Relaxed structures from a DFT study of gaseous MnI(CO)4; name: tetracarbonyliodomanganese

They can include metastable forms and fragments. An ion may have rearranged or come apart. Learned potentials proposed many of the starting structures.

The neutral form of MnI(CO)4 (4 C, 1 I, 1 Mn and 4 O atoms, singlet), relaxed in ωB97X-D3(BJ):
10
pbc="F F F"
Mn -0.257 -0.076 -0.229
I -2.103 -0.663 -1.847
C 0.915 -0.938 -1.422
O 1.625 -1.453 -2.135
C 0.87 1.333 -0.027
O 1.563 2.229 0.072
C -1.587 0.739 0.824
O -2.383 1.231 1.458
C 0.464 -0.923 1.207
O 0.894 -1.48 2.1

The cation of MnI(CO)4 (4 C, 1 I, 1 Mn and 4 O atoms, charge +1, sextet), relaxed in ωB97X-D3(BJ):
10
pbc="F F F"
Mn -0.176 -0.023 -0.186
I -1.909 -0.271 -1.962
C 1.663 -1.321 -1.023
O 2.403 -1.961 -1.56
C 1.09 1.913 -0.798
O 1.571 2.828 -1.219
C -1.258 1.375 1.435
O -1.91 2.022 2.069
C -0.577 -1.836 1.325
O -0.897 -2.725 1.92

The anion of MnI(CO)4 (4 C, 1 I, 1 Mn and 4 O atoms, charge -1, doublet), relaxed in ωB97X-D3(BJ):
10
pbc="F F F"
Mn -0.229 -0.069 -0.202
I -2.166 -0.72 -1.858
C 0.935 -0.894 -1.365
O 1.68 -1.401 -2.072
C 0.814 1.387 -0.123
O 1.514 2.302 -0.027
C -1.511 0.733 0.846
O -2.293 1.237 1.515
C 0.404 -1.008 1.19
O 0.851 -1.567 2.097
